Relaxed surfaces of YAlO3 (P63cm)

Miller indices refer to the conventional cell with roughly a = 5.9 Å, c = 11.3 Å. A slab's termination, or an adsorbate's site, needn't be the most stable one. Unless it was free, the lattice is the bulk crystal's, which may come from another functional.

A (11-20) slab (24 Al, 72 O and 24 Y atoms), relaxed in r2SCAN:
120
Lattice="10.2787 0 0 0 11.4764 0 0 0 26.4906" pbc="T T F"
O 0 1.558 7.641
O 3.52 1.423 7.809
O 6.759 1.423 7.809
O 3.329 4.795 7.756
O 6.95 4.795 7.756
O 0 4.922 7.882
Al 3.42 3.116 8.222
Al 6.858 3.116 8.222
Al 0 3.219 8.212
Y 5.139 0.048 8.761
Y 1.684 0.554 8.753
Y 8.594 0.554 8.753
Y 5.139 5.638 8.788
Y 1.745 6.171 8.758
Y 8.534 6.171 8.758
O 1.711 2.999 9.026
O 8.568 2.999 9.026
O 5.139 3.294 9.038
O 1.715 8.592 9.084
O 8.564 8.592 9.084
O 5.139 9.218 9.129
O 0 10.704 9.539
O 3.627 7.013 9.644
O 6.652 7.013 9.644
Al 0 8.818 9.761
Al 3.42 8.887 9.771
Al 6.859 8.887 9.771
O 3.223 10.76 9.751
O 7.055 10.76 9.751
O 0 6.926 9.878
O 5.139 1.282 10.637
O 1.861 4.956 10.708
O 8.418 4.956 10.708
O 1.571 1.313 10.861
O 8.708 1.313 10.861
Al 1.723 3.139 10.911
Al 5.139 3.115 10.926
Al 8.556 3.139 10.911
O 5.139 4.934 10.954
Y 3.409 0.376 11.745
Y 6.869 0.376 11.745
Y 0 5.752 11.748
Y 3.438 6.224 11.742
Y 6.841 6.224 11.742
O 3.422 8.729 11.747
O 6.856 8.729 11.747
O 0 9.053 11.739
Y 0 11.42 11.729
O 3.427 2.955 11.801
O 6.851 2.955 11.801
O 0 3.365 11.796
O 5.139 10.666 12.594
O 1.591 7.054 12.684
O 8.688 7.054 12.684
Al 1.713 8.855 12.7
Al 5.139 8.874 12.686
Al 8.565 8.855 12.7
O 1.822 10.654 12.834
O 8.456 10.654 12.834
O 5.139 7.081 12.92
O 0 1.343 13.57
O 3.317 4.915 13.656
O 6.962 4.915 13.656
O 3.549 1.316 13.807
O 6.73 1.316 13.807
Al 0 3.136 13.804
Al 3.426 3.117 13.79
Al 6.853 3.117 13.79
O 0 4.927 13.896
Y 5.139 0.013 14.742
Y 1.702 0.486 14.749
Y 8.577 0.486 14.749
O 1.717 2.991 14.744
O 8.562 2.991 14.744
Y 1.73 6.114 14.745
Y 8.549 6.114 14.745
O 1.712 8.693 14.689
O 8.567 8.693 14.689
O 5.139 9.103 14.695
O 5.139 3.315 14.752
Y 5.139 5.682 14.761
O 0 10.672 15.537
O 3.569 7.051 15.629
O 6.71 7.051 15.629
Al 0 8.853 15.565
Al 3.416 8.877 15.58
Al 6.862 8.877 15.58
O 3.278 10.694 15.783
O 7 10.694 15.783
O 0 7.02 15.853
O 5.139 1.188 16.613
Al 1.72 3.149 16.72
Al 5.139 3.08 16.73
Al 8.559 3.149 16.72
O 1.916 5.022 16.739
O 8.363 5.022 16.739
O 1.512 1.274 16.847
O 8.766 1.274 16.847
O 5.139 4.965 16.951
O 3.425 2.854 17.406
O 6.854 2.854 17.406
O 0 3.479 17.362
O 3.429 8.738 17.464
O 6.85 8.738 17.464
O 0 9.033 17.453
Y 3.394 0.433 17.733
Y 6.884 0.433 17.733
Y 0 5.786 17.73
Y 3.455 6.293 17.737
Y 6.824 6.293 17.737
Y 0 11.376 17.702
Al 1.719 8.855 18.269
Al 8.56 8.855 18.269
Al 5.139 8.958 18.279
O 5.139 10.66 18.608
O 1.62 7.161 18.682
O 8.659 7.161 18.682
O 1.811 10.533 18.735
O 8.468 10.533 18.735
O 5.139 7.296 18.849

A (21-30) slab (36 Al, 108 O and 36 Y atoms), relaxed in r2SCAN with the first 76 atoms held:
180
Lattice="11.4764 0 0 0 15.7009 0 0 0 27.8043" pbc="T T F"
O 3.348 1.121 11.688
Y 5.714 1.121 11.688
O 9.086 1.121 11.688
Y 11.452 1.121 11.688
Al 8.871 6.354 11.68
Al 3.132 11.59 11.695
O 7.067 6.385 11.84
O 4.932 11.617 11.836
O 4.932 8.338 12.236
O 7.067 2.844 12.284
Al 8.871 2.998 12.338
Al 3.132 8.23 12.33
Y 0.453 13.458 12.335
O 2.969 13.458 12.335
Y 6.192 13.458 12.335
O 8.707 13.458 12.335
O 10.67 3.133 12.384
O 1.329 8.107 12.437
O 4.932 4.717 12.933
O 7.067 15.445 12.881
Al 3.132 4.853 12.98
O 1.329 5.007 13.033
Y 0.453 10.093 12.983
O 2.969 10.093 12.983
Y 6.192 10.093 12.983
O 8.707 10.093 12.983
Al 8.871 15.321 12.987
O 10.67 15.213 13.081
O 1.329 1.466 13.477
O 10.67 11.934 13.482
Al 3.132 1.497 13.637
O 3.348 6.729 13.63
Y 5.714 6.729 13.63
O 9.086 6.729 13.63
Y 11.452 6.729 13.63
Al 8.871 11.961 13.623
O 4.932 1.524 13.778
O 7.067 11.992 13.783
O 7.067 8.451 14.227
O 4.932 13.946 14.179
Y 0.453 3.364 14.278
O 2.969 3.364 14.278
Y 6.192 3.364 14.278
O 8.707 3.364 14.278
Al 8.871 8.605 14.28
O 10.67 8.74 14.327
Al 3.132 13.837 14.273
O 1.329 13.714 14.379
O 7.067 5.351 14.823
Y 0.453 0 14.925
O 2.969 0 14.925
Y 6.192 0 14.925
O 8.707 0 14.925
Al 8.871 5.228 14.93
O 4.932 10.325 14.876
Al 3.132 10.46 14.923
O 10.67 5.12 15.024
O 1.329 10.614 14.976
O 10.67 1.841 15.425
O 1.329 7.073 15.42
Al 8.871 1.868 15.565
Al 3.132 7.104 15.58
O 3.348 12.336 15.573
Y 5.714 12.336 15.573
O 9.086 12.336 15.573
Y 11.452 12.336 15.573
O 7.067 1.899 15.725
O 4.932 7.131 15.72
O 4.932 3.852 16.121
Al 3.132 3.744 16.215
Y 0.453 8.972 16.22
O 2.969 8.972 16.22
Y 6.192 8.972 16.22
O 8.707 8.972 16.22
O 7.067 14.059 16.169
Al 8.871 14.213 16.222
O 1.508 0.324 7.591
O 4.943 0.429 7.846
Al 3.202 0.457 8.171
O 4.814 12.785 8.34
O 1.424 12.603 8.431
Y 0.575 2.189 8.512
Y 6.285 2.217 8.524
O 2.922 2.116 8.745
O 8.608 2.078 8.768
Al 3.125 12.784 8.787
O 7.224 4.215 8.933
O 10.642 3.889 9.049
O 4.823 9.225 9.045
O 1.417 9.443 9.037
Y 0.561 14.575 9.037
Y 6.142 14.516 9.062
Al 8.901 3.747 9.328
O 3.008 14.601 9.274
Al 3.124 9.397 9.425
O 8.638 14.589 9.406
O 10.771 0.71 9.53
O 1.519 5.955 9.587
Y 0.029 11.206 9.7
Y 5.674 11.197 9.723
Al 8.851 0.629 9.812
O 6.924 0.706 9.887
O 4.892 6.081 9.874
O 3.317 11.244 9.896
Al 3.182 6.026 10.119
O 9.203 11.272 10.079
O 4.988 2.734 10.249
Y 0.538 7.836 10.344
Y 6.23 7.87 10.346
O 7.002 12.869 10.3
O 10.78 13.26 10.349
Al 8.894 13.066 10.426
O 1.284 2.556 10.535
Al 3.141 2.636 10.453
O 2.964 7.904 10.542
O 8.636 7.917 10.651
Y 0.351 4.536 10.927
Y 6.186 4.541 10.937
O 7.013 9.881 10.884
O 4.945 14.793 10.985
O 8.768 4.434 11.09
O 3.031 4.452 11.132
O 10.779 9.545 11.069
Al 8.899 9.714 11.06
Al 3.139 14.967 11.13
O 1.327 15.104 11.08
O 10.687 6.355 11.485
O 1.312 11.558 11.506
O 10.682 14.36 16.299
O 1.316 3.626 16.383
Al 3.141 0.374 16.848
O 8.68 5.644 16.783
O 2.973 5.67 16.829
Al 8.884 10.818 16.775
O 7.073 10.971 16.767
O 5.025 0.185 16.905
O 1.259 0.593 16.953
Y 0.469 5.568 16.986
Y 6.11 5.554 16.989
O 10.687 10.724 16.973
O 3.436 2.173 17.223
O 10.707 7.398 17.328
O 9.059 2.192 17.358
Al 8.868 7.466 17.445
O 1.176 12.707 17.406
Y 11.405 2.255 17.547
Al 3.079 12.736 17.488
Y 5.742 2.234 17.557
O 7.008 7.498 17.705
O 4.975 12.75 17.745
Al 8.831 4.07 17.792
O 2.868 14.534 17.858
O 8.727 14.551 18.017
Al 3.128 9.472 18.08
O 5.039 9.593 18.093
O 7.141 3.939 18.155
O 10.515 4.217 18.209
Y 0.451 14.626 18.197
Y 6.259 14.568 18.21
O 1.212 9.195 18.319
Al 8.853 0.688 18.48
O 2.836 11.198 18.493
Al 3.132 6.349 18.579
O 8.754 11.2 18.632
O 7.142 0.836 18.817
Y 6.321 11.271 18.846
O 10.549 0.673 18.913
O 4.83 5.912 18.87
Y 0.402 11.214 18.864
O 1.411 6.184 18.98
O 3.429 8.027 19.112
O 9.132 7.984 19.148
Al 8.954 13.024 19.127
Y 11.399 7.844 19.386
Y 5.674 7.943 19.389
O 10.663 13.092 19.421
Al 8.891 9.645 19.725
O 7.279 13.128 19.652
O 7.148 9.6 20.13
O 10.592 9.831 20.21

A (10-10) slab (12 Al, 36 O and 12 Y atoms), relaxed in r2SCAN:
60
Lattice="5.9344 0 0 0 11.4764 0 0 0 24.1265" pbc="T T F"
O 1.772 4.819 7.648
O 4.163 10.558 7.648
O 2.053 1.4 7.728
O 3.881 7.138 7.728
Y 5.876 0.563 7.848
Y 0.058 6.301 7.848
O 5.921 2.849 8.114
Al 1.747 3.108 8.112
O 0.013 8.587 8.114
Al 4.187 8.847 8.112
Y 2.947 0.02 9.328
Y 2.988 5.758 9.328
O 5.092 4.996 9.415
O 0.842 10.734 9.415
O 4.735 1.28 9.558
Al 4.908 3.134 9.563
O 2.96 3.342 9.57
O 1.2 7.018 9.558
Al 1.027 8.872 9.563
O 2.974 9.08 9.57
O 2.015 1.337 11.05
O 3.92 7.075 11.05
Y 5.916 0.408 11.249
O 5.879 3.013 11.221
Al 1.97 3.143 11.24
Y 0.018 6.147 11.249
O 0.056 8.751 11.221
Al 3.965 8.881 11.24
O 1.918 4.94 11.297
O 4.017 10.678 11.297
O 4.885 4.94 12.829
O 1.05 10.678 12.829
Y 2.949 0.408 12.877
O 2.911 3.013 12.905
Al 4.937 3.143 12.886
Y 2.985 6.147 12.877
O 3.023 8.751 12.905
Al 0.997 8.881 12.886
O 4.982 1.337 13.077
O 0.953 7.075 13.077
O 1.767 1.28 14.568
Al 1.94 3.134 14.564
O 5.927 3.342 14.556
O 4.167 7.018 14.568
Al 3.994 8.872 14.564
O 0.007 9.08 14.556
O 2.125 4.996 14.712
O 3.81 10.734 14.712
Y 5.914 0.02 14.799
Y 0.021 5.758 14.799
O 2.954 2.849 16.012
Al 4.715 3.108 16.015
O 2.981 8.587 16.012
Al 1.22 8.847 16.015
Y 2.909 0.563 16.279
Y 3.026 6.301 16.279
O 5.02 1.4 16.398
O 0.914 7.138 16.398
O 4.739 4.819 16.478
O 1.196 10.558 16.478
